Relaxed surfaces of W3ReGa2C (Fd-3m)

Miller indices refer to the conventional cell with roughly a = 11.4 Å. A slab's termination, or an adsorbate's site, needn't be the most stable one. Unless it was free, the lattice is the bulk crystal's, which may come from another functional.

A (111) slab (8 C, 16 Ga, 8 Re and 24 W atoms), relaxed in PBEsol with the first 21 atoms held:
56
Lattice="8.0891 0 0 -4.0445 7.0053 0 0 0 26.4996" pbc="T T F"
Re 0 0 11.112
Re 4.045 0 11.112
Re -2.022 3.503 11.112
C 2.022 3.503 11.112
Ga 6.067 1.168 12.049
W 0.473 2.608 12.324
W 3.572 2.608 12.324
W 2.022 5.292 12.324
Ga 2.022 0.494 12.525
Ga -0.583 5.007 12.525
Ga 4.628 5.007 12.525
W 4.518 0.273 13.975
W 7.616 0.273 13.975
W 6.067 2.956 13.975
C 0 2.335 14.414
C 4.045 2.335 14.414
Re -2.022 5.838 14.414
C 2.022 5.838 14.414
W 2.022 1.714 14.853
W 0.473 4.397 14.853
W 3.572 4.397 14.853
C 2.022 1.027 7.697
Re 6.067 1.168 7.664
W 0.649 2.71 7.661
W 3.395 2.71 7.661
C -0.122 4.74 7.697
C 4.166 4.74 7.697
W 2.022 5.088 7.661
W -2.022 3.915 8.253
W -3.687 6.799 8.253
W -0.357 6.799 8.253
Ga -0.656 1.956 9.706
Ga 4.701 1.956 9.706
Ga 2.022 6.595 9.706
W 2.022 1.745 9.907
W 0.5 4.382 9.907
W 3.544 4.382 9.907
Ga -2.022 5.838 10.095
Ga -2.022 4.222 16.283
Ga -3.422 6.646 16.283
Ga -0.623 6.646 16.283
W -0.445 2.078 16.473
W 4.49 2.078 16.473
W 2.022 6.352 16.473
Ga 2.022 3.503 16.887
C 6.067 1.168 17.649
Re 2.022 1.143 17.874
Re -0.021 4.683 17.874
Re 4.066 4.683 17.874
W 4.423 0.219 18.597
W 7.711 0.219 18.597
W 6.067 3.066 18.597
Ga -2.022 5.838 19.039
Ga 0.511 2.63 19.348
Ga 3.533 2.63 19.348
Ga 2.022 5.248 19.348

A (211) slab (20 C, 40 Ga, 20 Re and 60 W atoms), relaxed in PBEsol with the first 52 atoms held:
140
Lattice="8.0891 0 0 0 19.8141 0 0 0 26.4156" pbc="T T F"
W 0.473 2.863 11.146
W 3.572 2.863 11.146
W 0.473 7.817 11.146
W 3.572 7.817 11.146
Ga 0.583 14.623 11.209
Ga 3.461 14.623 11.209
Ga 6.067 1.413 11.367
W 6.067 9.468 11.494
W 6.067 14.421 11.494
Ga 2.022 0.937 12.04
C 2.022 6.605 12.04
Re 6.067 6.605 12.04
Ga 2.022 12.272 12.04
Re 2.022 16.512 12.04
C 6.067 16.512 12.04
W 6.067 3.742 12.586
W 6.067 18.602 12.586
Ga 6.067 11.796 12.714
W 0.473 5.393 12.935
W 3.572 5.393 12.935
W 0.473 10.346 12.935
W 3.572 10.346 12.935
Ga 0.583 18.401 12.871
Ga 3.461 18.401 12.871
C 0 3.302 13.208
C 4.045 3.302 13.208
Re 0 13.209 13.208
Re 4.045 13.209 13.208
W 4.518 1.212 13.481
W 7.616 1.212 13.481
Ga 4.628 8.018 13.544
Ga 7.506 8.018 13.544
W 4.518 16.072 13.481
W 7.616 16.072 13.481
Ga 2.022 14.623 13.702
W 2.022 2.863 13.829
W 2.022 7.817 13.829
Re 2.022 0 14.375
C 6.067 0 14.375
Ga 6.067 5.668 14.375
C 2.022 9.907 14.375
Re 6.067 9.907 14.375
Ga 6.067 14.146 14.375
W 2.022 11.998 14.922
W 2.022 16.951 14.922
Ga 2.022 5.192 15.049
Ga 4.628 11.796 15.206
Ga 7.506 11.796 15.206
W 4.518 3.742 15.27
W 7.616 3.742 15.27
W 4.518 18.602 15.27
W 7.616 18.602 15.27
Re 6.067 19.025 7.255
Ga 2.022 5.366 7.397
C 2.022 19.343 7.822
Ga 6.067 5.158 7.89
Ga 0.592 11.73 8.01
Ga 3.453 11.73 8.01
Ga 4.679 1.302 8.224
Ga 7.455 1.302 8.224
Ga 6.067 7.575 8.241
Ga 2.022 8.95 8.199
W 6.067 16.646 8.3
W 0.251 18.489 8.328
W 3.794 18.489 8.328
W 6.067 11.724 8.429
C 0.112 16.389 8.438
C 3.933 16.389 8.438
W 0.361 3.766 8.63
W 3.683 3.766 8.63
Re 0.499 6.951 8.778
Re 3.545 6.951 8.778
W 4.563 14.433 8.918
W 7.571 14.433 8.918
W 4.588 9.534 9.001
W 7.545 9.534 9.001
W 2.022 1.032 9.189
W 2.022 15.917 9.234
Re 2.022 13.282 9.428
Re 6.067 3.197 9.546
C 2.022 3.17 9.711
C 6.067 13.166 9.814
Ga 6.067 18.946 9.753
W 2.022 5.276 10.418
Ga 4.706 5.3 10.446
Ga 7.428 5.3 10.446
W 2.022 10.406 10.383
Ga 2.022 18.337 10.367
W 4.551 16.911 10.608
W 7.582 16.911 10.608
Re 0.047 0.097 10.748
Re 3.997 0.097 10.748
W 4.394 12.028 10.65
W 7.74 12.028 10.65
C 0.011 9.913 10.919
C 4.034 9.913 10.919
C 0.086 16.509 15.54
C 3.958 16.509 15.54
Re 0.113 6.644 15.723
Re 3.931 6.644 15.723
W 0.539 9.376 15.793
W 3.506 9.376 15.793
W 6.067 16.307 15.755
Ga 0.686 1.433 15.875
Ga 3.359 1.433 15.875
Ga 6.067 7.987 15.909
W 0.265 14.393 15.945
W 3.779 14.393 15.945
W 6.067 1.272 16.057
C 2.022 13.247 16.589
C 6.067 3.359 16.727
Re 6.067 13.24 16.923
Re 2.022 3.472 16.959
W 6.067 5.449 17.046
W 6.067 10.376 17.132
Ga 2.022 18.769 17.162
W 0.599 11.847 17.465
W 3.446 11.847 17.465
W 0.141 16.858 17.594
W 3.904 16.858 17.594
Re 4.451 19.657 17.643
Re 7.683 19.657 17.643
W 4.386 2.75 17.817
W 7.747 2.75 17.817
W 4.436 7.859 17.893
W 7.698 7.859 17.893
C 4.153 9.93 17.948
C 7.981 9.93 17.948
W 2.022 9.64 18.04
W 2.022 14.714 17.989
Ga 0.409 5.269 18.126
Ga 3.636 5.269 18.126
Re 6.067 15.538 18.136
C 2.022 16.74 18.316
Ga 2.022 1.242 18.39
Ga 2.022 7.155 18.648
Ga 6.067 18.018 18.74
Ga 4.311 13.883 18.886
Ga 7.822 13.883 18.886
Ga 6.067 1.232 19.136

A (311) slab (12 C, 24 Ga, 12 Re and 36 W atoms), relaxed in PBEsol with the first 31 atoms held:
84
Lattice="8.0891 0 0 -4.0445 13.4142 0 0 0 26.0742" pbc="T T F"
Ga 2.022 5.839 11.565
W 0.473 10.184 11.576
W 3.572 10.184 11.576
Re 2.022 0.61 11.806
C 6.067 0.61 11.806
Re 0 7.317 11.806
Re 4.045 7.317 11.806
W -0.473 4.45 12.035
W 4.518 4.45 12.035
Ga -2.022 8.794 12.047
Ga 2.022 8.443 12.792
W -2.022 11.3 12.842
W 0.473 12.986 12.898
W 3.572 12.986 12.898
Ga 0.583 2.263 13.041
Ga 3.461 2.263 13.041
W 6.067 2.114 13.356
Re 2.022 4.268 13.53
C 6.067 4.268 13.53
C 0 10.975 13.53
C 4.045 10.975 13.53
W 6.067 6.422 13.704
Ga 0.583 6.273 14.02
Ga 3.461 6.273 14.02
W -0.473 8.964 14.163
W 4.518 8.964 14.163
W 2.022 10.651 14.219
Ga 2.022 0.094 14.268
W -0.473 4.086 15.026
W 4.518 4.086 15.026
Ga 2.022 13.156 15.014
Ga 2.022 11.928 7.392
Ga 2.022 0.858 7.504
Ga 6.066 2.162 7.737
Ga -2.021 11.888 7.972
Re 4.468 0.253 8.451
Re 7.665 0.253 8.451
W 0.548 2.731 8.461
W 3.495 2.731 8.461
W 0.373 10.632 8.923
W 3.672 10.633 8.923
Ga -0.48 8.117 9.105
Ga 4.524 8.118 9.106
W 0.502 5.686 9.622
W 3.543 5.686 9.623
W 6.067 3.821 9.751
Re -2.022 10.186 9.902
W 2.022 8.091 10.074
C 2.022 10.228 10.103
C 0.047 3.663 10.172
C 3.998 3.663 10.172
Ga 6.067 6.314 10.384
Ga -3.36 12.416 10.474
Ga -0.684 12.416 10.474
W 2.022 12.388 10.484
W 4.543 1.526 10.637
W 7.591 1.526 10.637
W 2.022 3.126 10.836
C -2.022 7.941 15.21
Re 0.047 1.153 15.312
Re 3.998 1.153 15.312
Ga 2.022 2.78 15.514
Re 2.022 8.011 15.471
W -0.332 11.696 15.546
W 4.377 11.696 15.546
Ga 6.067 2.224 16.137
W 2.022 5.391 16.168
W -0.596 6.761 16.273
W 4.641 6.761 16.273
W -2.022 9.724 16.353
Re 2.022 11.095 16.623
C -2.022 11.742 16.835
W 2.022 0.401 16.907
C 0.125 4.929 17.09
C 3.92 4.93 17.09
Ga 0.398 9.16 17.119
Ga 3.646 9.161 17.118
W 6.067 4.658 17.263
W 0.207 2.846 17.506
W 3.837 2.846 17.506
Ga 0.691 13.389 17.66
Ga 3.353 13.389 17.66
C 2.022 2.148 18.067
Re 6.067 2.238 18.592

A (100) slab (8 C, 16 Ga, 8 Re and 24 W atoms), relaxed in PBEsol with the first 22 atoms held:
56
Lattice="8.0891 0 0 0 8.0891 0 0 0 26.1797" pbc="T T F"
Ga 2.022 2.605 11.248
Ga 2.022 5.484 11.248
C 0 0 11.66
C 4.045 0 11.66
Re 0 4.045 11.66
Re 4.045 4.045 11.66
Ga 6.067 2.605 12.072
Ga 6.067 5.484 12.072
W 6.067 0 12.421
W 0.473 1.549 13.09
W 3.572 1.549 13.09
W 0.473 6.54 13.09
W 3.572 6.54 13.09
W 2.022 4.045 13.759
Ga 4.628 4.045 14.107
Ga 7.506 4.045 14.107
C 2.022 2.022 14.52
Re 6.067 2.022 14.52
C 2.022 6.067 14.52
Re 6.067 6.067 14.52
Ga 4.628 0 14.932
Ga 7.506 0 14.932
Ga 3.491 0 7.196
W 4.446 2.315 7.821
W 4.446 5.774 7.821
Ga 0.338 0 7.897
W 5.953 0 8.537
C 6.169 2.11 8.844
C 6.169 5.979 8.844
Re 2.153 1.521 8.884
Re 2.153 6.568 8.884
Ga 0.603 4.045 9.036
Ga 3.135 4.045 9.133
W 5.975 4.045 9.67
W 7.69 1.573 10.157
W 7.69 6.517 10.157
W 4.483 1.513 10.271
W 4.483 6.576 10.271
W 2.028 0 11.048
W 1.992 0 15.047
W 0.464 2.474 15.902
W 0.464 5.615 15.902
W 3.512 2.407 15.972
W 3.512 5.682 15.972
W 5.957 4.045 16.489
Re 3.503 0 17.182
Re 0.66 0 17.347
C 4.084 4.045 17.294
C 7.92 4.045 17.4
Ga 5.606 1.441 17.53
Ga 5.606 6.648 17.53
W 2.049 4.045 17.57
W 7.942 2.176 18.294
W 7.942 5.913 18.294
Ga 2.37 1.637 18.673
Ga 2.37 6.453 18.673
